Relaxed surfaces of Ti4BN2 (Cmcm)

Miller indices refer to the conventional cell with roughly a = 3.1 Å, b = 9.9 Å, c = 10.2 Å. A slab's termination, or an adsorbate's site, needn't be the most stable one. Unless it was free, the lattice is the bulk crystal's, which may come from another functional.

A (130) slab (10 B, 20 N and 40 Ti atoms), relaxed in r2SCAN:
70
Lattice="6.7297 0 0 0 10.212 0 0 0 25.1056" pbc="T T F"
B 1.771 7.659 7.419
Ti 3.989 7.659 7.43
N 4.562 5.758 7.837
Ti 6.612 6.322 7.787
Ti 6.612 8.996 7.787
N 4.562 9.56 7.837
N 0.536 0.659 8.194
N 0.536 4.447 8.194
Ti 2.534 5.16 8.202
Ti 2.534 10.158 8.202
Ti 5.266 1.116 8.553
B 3.396 2.553 8.616
Ti 5.266 3.99 8.553
Ti 1.124 2.553 8.73
Ti 1.966 7.659 9.617
B 6.462 7.659 9.65
Ti 4.543 6.308 9.942
Ti 4.543 9.01 9.942
N 2.529 5.745 10.135
N 2.529 9.572 10.135
Ti 0.519 0.004 10.329
Ti 0.519 5.102 10.329
N 5.223 0.64 10.524
N 5.223 4.466 10.524
Ti 3.207 1.202 10.718
Ti 3.207 3.904 10.718
B 1.296 2.553 10.978
Ti 5.815 2.553 11.013
Ti 6.638 7.659 11.848
B 4.41 7.659 11.877
Ti 2.483 6.288 12.149
Ti 2.483 9.03 12.149
N 0.475 5.756 12.354
N 0.475 9.562 12.354
Ti 5.182 0 12.553
Ti 5.182 5.106 12.553
N 3.16 0.65 12.751
N 3.16 4.456 12.751
Ti 1.152 1.182 12.957
Ti 1.152 3.924 12.957
B 5.955 2.553 13.229
Ti 3.727 2.553 13.258
B 2.339 7.659 14.128
Ti 4.55 7.659 14.092
Ti 0.428 6.308 14.387
Ti 0.428 9.01 14.387
N 5.141 5.746 14.582
N 5.141 9.572 14.582
Ti 3.116 5.11 14.777
Ti 3.116 10.208 14.777
N 1.105 0.64 14.971
N 1.105 4.466 14.971
Ti 5.821 1.202 15.164
Ti 5.821 3.904 15.164
Ti 1.669 2.553 15.489
B 3.903 2.553 15.455
Ti 2.511 7.659 16.375
B 0.239 7.659 16.49
Ti 5.099 6.222 16.553
Ti 5.099 9.096 16.553
Ti 1.101 0.054 16.903
Ti 1.101 5.052 16.903
N 3.099 5.765 16.911
N 3.099 9.553 16.911
N 5.803 0.652 17.269
Ti 3.753 1.216 17.318
Ti 3.753 3.89 17.318
N 5.803 4.454 17.269
B 1.864 2.553 17.687
Ti 6.376 2.553 17.676

A (023) slab (16 B, 32 N and 64 Ti atoms), relaxed in r2SCAN:
112
Lattice="6.0938 0 0 1.5235 17.9969 0 0 0 25.9117" pbc="T T F"
Ti 1.522 15.058 7.675
Ti 2.993 17.645 7.721
Ti 6.146 17.646 7.721
Ti 3.047 2.183 7.809
Ti 6.093 2.215 7.826
Ti 3.048 5.287 8.252
Ti 6.093 5.292 8.254
N 1.524 6.609 8.409
N 4.57 6.608 8.406
N 3.026 15.824 8.626
N 6.113 15.824 8.626
N 3.046 0.426 8.791
B 1.527 3.44 8.792
B 4.566 3.441 8.792
N 6.093 0.461 8.85
Ti 3.048 8.058 8.941
Ti 6.093 8.059 8.942
N 1.523 9.545 8.927
N 4.57 9.549 8.926
B 1.524 12.769 9.048
Ti 3.054 10.973 9.212
Ti 6.086 10.972 9.212
B 4.57 12.601 9.279
Ti 3.089 14.098 9.81
Ti 6.051 14.097 9.81
Ti 4.57 16.607 9.783
Ti 1.522 16.693 9.905
Ti 1.537 1.229 10.122
Ti 4.556 1.229 10.121
Ti 3.047 3.705 10.5
Ti 6.093 3.706 10.503
Ti 1.523 6.174 10.515
Ti 4.571 6.175 10.515
Ti 1.524 9.324 10.986
Ti 4.57 9.321 10.99
N 3.044 10.726 11.256
N 6.096 10.727 11.256
B 3.046 7.562 11.381
B 6.095 7.562 11.38
N 3.047 1.902 11.482
N 6.094 1.906 11.478
Ti 1.522 12.207 11.528
Ti 4.571 12.191 11.544
N 1.523 4.495 11.692
N 4.57 4.495 11.691
B 3.051 16.838 11.709
B 6.089 16.843 11.711
N 3.047 13.666 11.805
N 6.093 13.669 11.804
Ti 1.522 15.074 12.098
Ti 4.57 15.086 12.089
Ti 3.044 0.197 12.601
Ti 6.097 0.198 12.598
Ti 1.522 2.689 12.666
Ti 4.571 2.69 12.665
Ti 3.048 5.238 12.955
Ti 6.093 5.237 12.956
Ti 1.525 7.786 13.246
Ti 4.569 7.785 13.246
Ti 3.044 10.277 13.313
Ti 6.097 10.278 13.311
Ti 3.048 13.398 13.814
Ti 6.094 13.386 13.823
N 1.523 14.806 14.107
N 4.571 14.803 14.108
N 1.524 5.981 14.22
N 4.57 5.98 14.22
B 1.519 11.634 14.202
B 4.575 11.629 14.201
N 3.047 8.57 14.433
N 6.094 8.573 14.43
Ti 3.048 16.265 14.383
Ti 6.093 16.281 14.368
B 3.046 2.913 14.532
B 6.094 2.913 14.53
N 1.526 17.746 14.656
N 4.568 17.745 14.656
Ti 1.523 1.151 14.926
Ti 4.57 1.154 14.921
Ti 1.524 4.301 15.396
Ti 4.57 4.3 15.397
Ti 3.047 6.769 15.408
Ti 6.094 6.771 15.412
Ti 1.51 9.247 15.79
Ti 4.585 9.247 15.79
Ti 3.048 11.779 16.006
Ti 6.095 11.865 16.128
Ti 1.481 14.374 16.102
Ti 4.613 14.375 16.102
B 6.094 15.871 16.632
Ti 1.516 17.499 16.7
Ti 4.578 17.499 16.699
B 3.047 15.703 16.864
N 1.524 0.93 16.985
N 4.57 0.926 16.986
Ti 3.047 2.417 16.97
Ti 6.093 2.417 16.971
B 1.52 7.035 17.12
B 4.574 7.034 17.12
N 3.047 10.014 17.061
N 6.095 10.05 17.121
N 1.545 12.648 17.286
N 4.552 12.648 17.286
N 1.523 3.866 17.503
N 4.571 3.867 17.506
Ti 3.048 5.183 17.658
Ti 6.093 5.188 17.66
Ti 3.047 8.26 18.086
Ti 6.094 8.292 18.103
Ti 1.578 10.827 18.191
Ti 4.518 10.826 18.19
Ti 3.049 13.414 18.237

A (131) slab (10 B, 20 N and 40 Ti atoms), relaxed in r2SCAN with the first 27 atoms held:
70
Lattice="6.7297 0 0 2.0693 10.454 0 0 0 25.3678" pbc="T T F"
Ti 7.252 8.54 10.794
N 5.232 9.127 11.135
Ti 3.226 9.604 11.464
Ti 2.478 4.32 11.722
B 4.411 5.721 11.735
Ti 6.637 5.724 11.719
N 7.201 3.749 11.822
Ti 5.182 3.074 11.886
B 5.954 0.427 12.037
N 3.163 2.399 11.951
Ti 3.728 0.424 12.053
Ti 1.157 1.828 12.05
Ti 2.478 6.998 12.309
N 7.201 7.475 12.638
Ti 5.182 8.062 12.978
N 3.163 8.648 13.319
Ti 7.887 9.125 13.648
Ti 7.138 3.842 13.907
B 2.341 5.242 13.92
Ti 4.567 5.245 13.904
N 5.132 3.271 14.006
N 1.094 1.92 14.135
Ti 3.113 2.595 14.071
Ti 5.818 1.349 14.235
Ti 3.728 10.399 14.238
B 5.954 10.403 14.222
Ti 7.138 6.52 14.493
N 4.62 4.73 7.438
B 1.809 6.743 7.422
Ti 4.021 6.675 7.411
N 7.309 3.381 7.463
Ti 6.658 5.295 7.486
Ti 1.265 1.534 7.683
B 3.319 1.856 7.666
Ti 2.596 4.039 7.666
Ti 5.268 2.883 7.764
Ti 6.621 7.887 8.045
N 4.575 8.431 8.21
Ti 2.531 8.919 8.686
N 7.284 9.566 8.895
Ti 5.294 10.082 9.163
Ti 4.569 4.819 9.597
Ti 1.99 6.205 9.555
B 6.486 6.23 9.592
Ti 7.263 3.537 9.715
N 2.554 4.224 9.666
B 1.283 0.892 9.784
Ti 5.781 0.859 9.802
N 5.246 2.883 9.783
Ti 3.22 2.29 9.866
Ti 4.571 7.47 10.159
N 2.548 7.959 10.467
N 5.145 7.009 14.805
Ti 3.117 7.579 15.146
N 7.849 8.184 15.527
Ti 5.823 8.667 15.83
Ti 5.091 3.319 16.033
Ti 1.089 2.138 16.137
Ti 2.528 4.76 16.131
Ti 3.757 0.892 16.339
N 3.089 2.791 16.288
B 7 4.718 16.251
N 5.79 1.445 16.405
B 3.906 9.95 16.438
Ti 8.44 9.955 16.402
Ti 5.087 6.05 16.582
N 3.114 6.526 17.07
Ti 7.752 7.111 17.22
N 5.768 7.546 17.632
Ti 3.922 8.213 17.816

A (001) slab (8 B, 16 N and 32 Ti atoms), relaxed in r2SCAN:
56
Lattice="3.0469 0 0 0 9.8793 0 0 0 35.1239" pbc="T T F"
Ti 0 5.43 7.425
B 1.523 4.024 7.799
Ti 0 2.637 8.705
Ti 1.523 7.611 8.734
N 1.523 1.309 9.217
N 0 6.311 9.249
Ti 0 0.081 9.941
Ti 1.523 4.936 9.89
N 0 3.569 10.527
N 1.523 8.526 10.517
Ti 1.523 2.268 11.09
Ti 0 7.232 11.086
B 0 1.034 12.448
Ti 0 4.36 12.457
B 1.523 5.986 12.468
Ti 1.523 9.294 12.456
Ti 1.523 2.268 13.82
Ti 0 7.208 13.829
N 0 3.593 14.357
N 1.523 8.532 14.365
Ti 1.523 4.941 15.002
Ti 0 9.875 15.01
N 1.523 1.34 15.655
N 0 6.279 15.658
Ti 0 2.664 16.189
Ti 1.523 7.603 16.196
Ti 1.523 0.57 17.562
B 1.523 3.889 17.564
Ti 0 5.51 17.562
B 0 8.829 17.56
Ti 0 2.663 18.928
Ti 1.523 7.603 18.935
N 1.523 1.339 19.466
N 0 6.279 19.469
Ti 0 0.001 20.121
Ti 1.523 4.935 20.114
N 0 3.593 20.759
N 1.523 8.533 20.767
Ti 1.523 2.268 21.295
Ti 0 7.207 21.304
B 0 1.046 22.656
Ti 0 4.354 22.668
B 1.523 5.973 22.676
Ti 1.523 9.3 22.667
Ti 1.523 2.292 24.038
Ti 0 7.208 24.034
N 0 3.587 24.607
N 1.523 8.508 24.597
Ti 1.523 5.02 25.183
Ti 0 9.876 25.234
N 1.523 1.371 25.875
N 0 6.248 25.906
Ti 0 2.671 26.39
Ti 1.523 7.577 26.419
B 0 8.964 27.325
Ti 1.523 0.491 27.699
